Relaxed structures from a DFT study of one Zn atom on free-standing graphene with a divacancy whose 4 rim atoms each carry one H

They can include metastable forms and reference structures, such as a clean host or a free molecule. Learned potentials proposed many of the starting structures, and made any amorphous part.

A slab (C70H4Zn), relaxed in r2SCAN+rVV10:
75
Lattice="14.7285 0 0 -7.3642 12.7552 0 0 0 14" pbc="T T F"
H 13.701 0.168 5.177
H -6.71 11.955 5.18
C 6.768 10.267 5.519
C 7.994 10.916 5.464
C 5.504 10.997 5.523
C 5.452 12.383 5.466
C 11.677 0.368 5.816
C 6.76 8.865 5.757
C -5.522 10.299 5.809
C 4.296 10.288 5.769
C 5.534 8.164 5.866
C 7.991 8.168 5.858
C 4.302 8.876 5.873
C 9.216 8.878 5.9
C 3.077 11.006 5.879
C 3.079 12.422 5.915
C 9.223 0.379 6.026
C 9.232 1.793 6.042
C 6.771 6.047 6.002
C 9.225 6.046 6.029
C 5.539 6.757 5.983
C 7.995 6.751 5.962
C 10.449 6.76 6.046
C -4.285 8.178 6.012
C 3.08 8.177 5.997
C -3.065 8.893 6.042
C 1.85 8.889 6.025
C 1.847 10.301 5.988
C 6.769 0.385 6.111
C 6.775 1.802 6.121
C 11.699 1.788 6.061
C 8.006 2.504 6.079
C 10.474 2.495 6.069
C 5.547 3.926 6.143
C 8.002 3.923 6.074
C 10.461 3.922 6.104
C 6.775 4.631 6.073
C 9.232 4.629 6.07
C 11.68 4.638 6.127
C -3.053 6.056 6.099
C 4.312 6.054 6.078
C -1.829 6.769 6.121
C 3.085 6.762 6.084
C -1.836 8.187 6.087
C 0.621 8.185 6.094
C -0.606 8.892 6.093
C -3.078 10.319 6.076
C -0.609 10.31 6.093
C -4.304 11.027 6.062
C -1.837 11.021 6.121
C 0.622 11.013 6.055
C -1.826 12.435 6.14
C 0.628 12.43 6.066
C 4.317 0.392 6.234
C 5.55 2.514 6.181
C -1.821 3.936 6.228
C 4.316 4.639 6.164
C -0.6 6.065 6.186
C 1.857 6.059 6.173
C 0.625 6.768 6.155
C 4.319 1.809 6.274
C 12.917 2.516 6.304
C 3.094 3.939 6.273
C -0.595 4.646 6.273
C 1.862 4.65 6.276
C -4.283 12.445 6.307
C 3.1 2.526 6.364
C 0.635 3.949 6.365
C 1.936 0.431 6.632
C 1.888 1.815 6.579
C -0.598 1.893 6.63
C 0.626 2.544 6.578
H 14.108 0.853 6.906
H -6.318 12.646 6.907
Zn 6.366 11.03 8.823

A slab (C70H4Zn), relaxed in r2SCAN+rVV10:
75
Lattice="14.7285 0 0 -7.3642 12.7552 0 0 0 14" pbc="T T F"
H 13.7 0.146 5.166
H -6.708 11.936 5.208
C 6.768 10.248 5.537
C 7.994 10.898 5.49
C 5.503 10.976 5.527
C 5.451 12.362 5.458
C 11.674 0.349 5.801
C 6.758 8.846 5.78
C -5.523 10.28 5.843
C 4.294 10.269 5.77
C 5.532 8.145 5.888
C 7.989 8.15 5.888
C 4.3 8.857 5.886
C 9.214 8.86 5.932
C 3.074 10.986 5.87
C 3.076 12.403 5.901
C 9.22 0.36 6.015
C 9.23 1.775 6.037
C 6.769 6.029 6.034
C 5.537 6.738 6.014
C 7.993 6.732 5.992
C -4.287 8.159 6.042
C 3.078 8.158 6.013
C 1.848 8.87 6.033
C 1.845 10.282 5.985
C 6.767 0.366 6.123
C 6.773 1.783 6.138
C 11.697 1.768 6.05
C 8.003 2.486 6.088
C 10.472 2.476 6.063
C 8 3.904 6.092
C 10.459 3.902 6.109
C 6.774 4.612 6.103
C 9.23 4.609 6.085
C 11.679 4.618 6.137
C -3.055 6.037 6.117
C 4.31 6.035 6.112
C 9.223 6.027 6.053
C 3.083 6.744 6.112
C 10.447 6.741 6.071
C -1.831 6.75 6.141
C -1.838 8.168 6.107
C 0.619 8.166 6.108
C -3.067 8.874 6.069
C -0.607 8.873 6.108
C -3.08 10.3 6.105
C -0.611 10.292 6.104
C -4.306 11.008 6.098
C -1.838 11.002 6.141
C 0.62 10.994 6.054
C 0.625 12.411 6.064
C 5.548 2.495 6.213
C -1.823 3.916 6.236
C 5.545 3.908 6.178
C 4.315 4.62 6.204
C -0.601 6.045 6.206
C 1.855 6.04 6.202
C 0.623 6.749 6.177
C -1.828 12.416 6.162
C 4.316 0.373 6.267
C 4.318 1.79 6.31
C 12.915 2.494 6.302
C 3.093 3.92 6.313
C -0.597 4.627 6.292
C 1.86 4.632 6.31
C -4.284 12.426 6.344
C 3.098 2.507 6.404
C 0.633 3.929 6.392
C 1.885 1.796 6.613
C -0.601 1.871 6.634
C 0.622 2.523 6.601
C 1.934 0.411 6.669
H 14.103 0.828 6.901
H -6.32 12.625 6.944
Zn 6.502 10.845 8.834

A slab (C70H4Zn), relaxed in r2SCAN+rVV10:
75
Lattice="14.7285 0 0 -7.3642 12.7552 0 0 0 14" pbc="T T F"
H 13.693 0.144 4.665
H -6.723 11.931 4.664
C 6.757 10.246 5.009
C 7.982 10.894 4.951
C 5.494 10.975 5.008
C 5.442 12.36 4.951
C 6.747 8.843 5.234
C 4.283 10.266 5.232
C 11.664 0.346 5.291
C 5.521 8.141 5.323
C 7.978 8.145 5.337
C 4.288 8.852 5.321
C -5.534 10.275 5.291
C 3.064 10.983 5.333
C 5.526 6.733 5.432
C 7.982 6.728 5.435
C 3.066 8.153 5.429
C 9.203 8.855 5.381
C 1.834 10.277 5.429
C 3.066 12.399 5.378
C 9.21 0.356 5.487
C 9.219 1.77 5.512
C 11.686 1.765 5.538
C 7.993 2.481 5.545
C 10.46 2.473 5.545
C 7.989 3.9 5.542
C 6.762 4.608 5.532
C 9.218 4.606 5.546
C 4.298 6.03 5.513
C 6.758 6.024 5.463
C 9.211 6.023 5.506
C 3.071 6.738 5.511
C 10.435 6.737 5.524
C -4.298 8.155 5.49
C -1.849 8.164 5.543
C 0.607 8.161 5.527
C -3.078 8.87 5.511
C -0.619 8.869 5.537
C 1.836 8.865 5.457
C -3.09 10.296 5.543
C -0.622 10.287 5.541
C -4.316 11.004 5.538
C 0.609 10.99 5.501
C 0.615 12.406 5.521
C 6.757 0.362 5.569
C 6.762 1.779 5.581
C 5.537 2.491 5.635
C 5.534 3.903 5.592
C 10.447 3.899 5.582
C 4.303 4.615 5.603
C 11.667 4.615 5.602
C -3.067 6.033 5.57
C -0.613 6.041 5.633
C 1.844 6.035 5.601
C -1.842 6.746 5.579
C 0.612 6.744 5.588
C -1.849 10.998 5.579
C -1.838 12.412 5.6
C 4.306 0.369 5.697
C 4.307 1.786 5.729
C -1.834 3.914 5.697
C 3.081 3.916 5.712
C -0.608 4.624 5.728
C 1.849 4.627 5.711
C 3.087 2.504 5.814
C 12.904 2.494 5.778
C 0.623 3.926 5.813
C -4.294 12.423 5.777
C 1.876 1.795 6.034
C 0.615 2.523 6.034
C 1.926 0.41 6.1
C -0.609 1.874 6.101
H 14.099 0.834 6.376
H -6.33 12.628 6.374
Zn 0.399 0.672 9.336

A slab (C70H4Zn), relaxed in r2SCAN+rVV10:
75
Lattice="14.7285 0 0 -7.3642 12.7552 0 0 0 14" pbc="T T F"
H 8.207 10.684 5.487
H 5.154 12.444 5.472
C 5.41 12.405 6.545
C 8.039 10.889 6.558
Zn 7.358 12.745 6.581
C 6.728 10.252 6.937
C 5.513 10.953 6.931
C 11.658 0.392 7.228
C 6.749 8.864 7.247
C -5.491 10.295 7.247
C 4.3 10.277 7.238
C 7.99 8.164 7.332
C 3.073 11.002 7.319
C 5.534 8.166 7.421
C 4.303 8.876 7.417
C 9.233 8.886 7.371
C 3.077 12.439 7.356
C 9.22 0.38 7.548
C 7.993 6.762 7.495
C 1.857 10.304 7.484
C 9.224 1.794 7.602
C 11.688 1.762 7.565
C 7.993 2.507 7.647
C 10.457 2.487 7.634
C 7.994 3.92 7.649
C 9.228 4.627 7.634
C -3.054 6.045 7.645
C 9.225 6.045 7.577
C 6.765 6.05 7.573
C 5.539 6.754 7.562
C 10.447 6.754 7.597
C -4.283 8.175 7.557
C -1.827 8.176 7.643
C 0.626 8.178 7.644
C 3.078 8.174 7.554
C -3.06 8.886 7.61
C -0.604 8.883 7.643
C 1.855 8.884 7.561
C -3.076 10.3 7.649
C -0.608 10.306 7.635
C -4.32 11.005 7.586
C 0.621 11.012 7.573
C 0.624 12.425 7.596
C 6.761 0.379 7.656
C 6.765 1.8 7.68
C 5.543 2.511 7.75
C -1.821 3.924 7.736
C 5.543 3.927 7.728
C 10.453 3.914 7.662
C 6.768 4.633 7.656
C 11.677 4.631 7.659
C -0.599 6.056 7.732
C 1.859 6.055 7.741
C 4.311 6.051 7.665
C -1.825 6.759 7.668
C 0.628 6.764 7.713
C 3.083 6.76 7.661
C -1.838 11.011 7.674
C -1.829 12.429 7.676
C 4.308 0.386 7.758
C 4.312 1.802 7.827
C 12.915 2.507 7.8
C -0.596 4.636 7.807
C 1.862 4.644 7.845
C 4.313 4.638 7.751
C -4.287 12.439 7.822
C 3.091 2.518 7.931
C 0.633 3.937 7.918
C 3.089 3.936 7.851
C 1.883 1.808 8.143
C 0.621 2.536 8.135
C 1.934 0.409 8.172
C -0.615 1.88 8.156
H 14.046 0.86 8.516
H -6.283 12.598 8.528

A slab (C70H4Zn), relaxed in r2SCAN+rVV10:
75
Lattice="14.7285 0 0 -7.3642 12.7552 0 0 0 14" pbc="T T F"
H 13.688 0.145 5.188
H -6.726 11.93 5.179
C 6.752 10.244 5.519
C 7.978 10.893 5.463
C 5.488 10.974 5.522
C 5.437 12.36 5.47
C 11.66 0.345 5.815
C 6.742 8.842 5.757
C -5.539 10.275 5.807
C 4.278 10.265 5.76
C 5.516 8.141 5.864
C 7.973 8.145 5.86
C 4.284 8.852 5.865
C 9.199 8.854 5.899
C 3.059 10.982 5.863
C 3.061 12.398 5.903
C 9.205 0.355 6.012
C 9.215 1.77 6.036
C 6.753 6.024 6.006
C 9.207 6.022 6.032
C 5.522 6.733 5.985
C 7.978 6.727 5.965
C 10.431 6.736 6.045
C -4.302 8.154 6.008
C 3.062 8.153 5.985
C -3.082 8.869 6.031
C 1.832 8.865 6.006
C 1.829 10.277 5.966
C 0.604 10.989 6.031
C 0.61 12.406 6.046
C 6.752 0.361 6.096
C 6.757 1.778 6.114
C 11.682 1.764 6.065
C 7.988 2.481 6.075
C 10.456 2.471 6.069
C 5.529 3.903 6.145
C 7.984 3.899 6.075
C 10.443 3.898 6.107
C 6.758 4.607 6.077
C 9.214 4.605 6.073
C 11.663 4.614 6.13
C -3.071 6.032 6.097
C 4.294 6.03 6.079
C -1.846 6.745 6.113
C 0.608 6.744 6.145
C 3.067 6.738 6.079
C -1.853 8.163 6.072
C 0.603 8.161 6.076
C -0.623 8.868 6.073
C -3.096 10.296 6.063
C -0.627 10.287 6.07
C -4.321 11.003 6.057
C -1.854 10.997 6.102
C -1.844 12.412 6.126
C 4.3 0.368 6.228
C 5.532 2.49 6.179
C -1.838 3.913 6.232
C 4.299 4.615 6.168
C -0.617 6.041 6.18
C 1.839 6.035 6.168
C 4.302 1.785 6.273
C 12.899 2.492 6.312
C 3.077 3.915 6.278
C -0.613 4.623 6.275
C 1.845 4.627 6.278
C -4.3 12.421 6.304
C 3.082 2.502 6.369
C 0.618 3.925 6.371
C 1.919 0.406 6.635
C 1.871 1.791 6.585
C -0.616 1.87 6.642
C 0.608 2.52 6.587
H 14.089 0.83 6.92
H -6.334 12.62 6.911
Zn 6.397 10.935 8.821

A slab (C70H4Zn), relaxed in r2SCAN+rVV10:
75
Lattice="14.7285 0 0 -7.3642 12.7552 0 0 0 14" pbc="T T F"
Zn 5.05 12.201 5.062
H -0.489 0.892 7.534
H -6.846 11.873 7.532
C -0.539 1.891 7.923
C 7.942 10.88 7.933
C 4.323 0.379 8.124
C 6.776 0.365 8.075
C 9.23 0.357 8.11
C 4.335 1.796 8.103
C 6.788 1.782 8.095
C 0.656 2.544 8.148
C 3.123 2.521 8.102
C 5.565 2.497 8.097
C 8.018 2.482 8.136
C 12.94 2.5 8.124
C 3.107 3.931 8.117
C 5.559 3.907 8.121
C 4.33 4.622 8.124
C 3.078 8.152 8.136
C 4.302 8.844 8.144
C 1.849 8.867 8.129
C -5.533 10.273 8.121
C -0.61 10.292 8.132
C 1.843 10.278 8.113
C 4.286 10.254 8.139
C -1.836 11.004 8.14
C 0.62 10.993 8.101
C 3.073 10.978 8.133
C -1.821 12.417 8.093
C 0.633 12.409 8.081
C 1.903 1.827 8.219
C 9.244 1.77 8.152
C 11.71 1.763 8.209
C 10.485 2.472 8.192
C -1.808 3.917 8.232
C 8.014 3.899 8.171
C 10.472 3.897 8.215
C 0.647 3.95 8.232
C -0.587 4.637 8.233
C 1.875 4.641 8.198
C 6.788 4.607 8.165
C 9.243 4.604 8.213
C 1.863 6.046 8.188
C 4.318 6.033 8.16
C 6.779 6.021 8.21
C 9.234 6.019 8.249
C -0.596 6.053 8.229
C 3.09 6.742 8.159
C 5.546 6.727 8.202
C 8.004 6.721 8.243
C -1.826 6.755 8.241
C 0.629 6.753 8.198
C 5.532 8.132 8.226
C -1.835 8.171 8.206
C 0.62 8.167 8.162
C -3.064 8.877 8.209
C -0.606 8.875 8.166
C 9.216 8.857 8.239
C 6.751 10.229 8.182
C -3.077 10.302 8.179
C -4.303 11.011 8.189
C 3.086 12.395 8.154
C 11.684 0.331 8.3
C 11.689 4.616 8.258
C -3.047 6.036 8.269
C 10.455 6.738 8.272
C 7.995 8.137 8.252
C -4.281 8.158 8.258
C 6.76 8.823 8.263
C 5.505 10.948 8.264
C -4.276 12.444 8.264
C 1.941 0.472 8.477
C 5.467 12.304 8.524
H 1.06 0.027 8.897
H 6.35 12.754 8.938

A slab (C70H4Zn), relaxed in r2SCAN+rVV10:
75
Lattice="14.7285 0 0 -7.3642 12.7552 0 0 0 14" pbc="T T F"
H 13.65 0.17 5.482
H -6.68 11.907 5.478
C 7.983 10.885 5.832
C 5.433 12.357 5.834
C 6.746 10.229 5.851
C 5.484 10.958 5.851
C 5.504 8.12 6.132
C 4.278 8.828 6.131
C 6.734 8.827 6.061
C 4.276 10.246 6.06
C 11.655 0.325 6.189
C 5.508 6.709 6.236
C 3.054 8.126 6.234
C 7.964 8.128 6.173
C 9.188 8.84 6.247
C -5.548 10.257 6.186
C 1.824 10.254 6.246
C 3.055 10.962 6.171
C 3.06 12.378 6.249
C 9.196 0.335 6.332
C 9.206 1.753 6.336
C 6.741 4.586 6.344
C 4.284 6.004 6.32
C 6.74 6 6.268
C 9.192 6.005 6.325
C 3.056 6.713 6.319
C 7.966 6.708 6.251
C 10.421 6.719 6.35
C -4.31 8.133 6.33
C 0.599 8.131 6.338
C -0.627 8.844 6.348
C 1.824 8.837 6.263
C -3.086 8.85 6.331
C -0.626 10.257 6.35
C 0.603 10.964 6.319
C 0.607 12.385 6.348
C 6.743 0.339 6.404
C 6.746 1.752 6.427
C 11.687 1.759 6.429
C 7.976 2.459 6.369
C 10.443 2.464 6.364
C 5.512 3.88 6.427
C 7.971 3.881 6.355
C 10.428 3.878 6.401
C 4.289 4.589 6.431
C 9.194 4.588 6.358
C -3.08 6.01 6.407
C 1.828 6.01 6.429
C -1.858 6.719 6.425
C 0.603 6.714 6.424
C -1.861 8.137 6.363
C -3.089 10.277 6.357
C -4.321 11.002 6.423
C -1.857 10.971 6.392
C -1.852 12.385 6.447
C 5.51 2.46 6.509
C 11.65 4.589 6.453
C -0.626 6.003 6.508
C 4.29 0.325 6.636
C -1.865 3.879 6.641
C 3.064 3.888 6.573
C 1.834 4.599 6.573
C 4.294 1.762 6.673
C -0.623 4.601 6.675
C 3.068 2.487 6.753
C 12.858 2.47 6.766
C 0.619 3.901 6.755
C -4.291 12.372 6.761
C 1.855 1.812 7.062
C 0.641 2.513 7.064
Zn 0.011 0.02 7.423
C 1.959 0.359 7.448
C -0.669 1.876 7.45
H 2.221 0.321 8.519
H -0.831 2.083 8.522
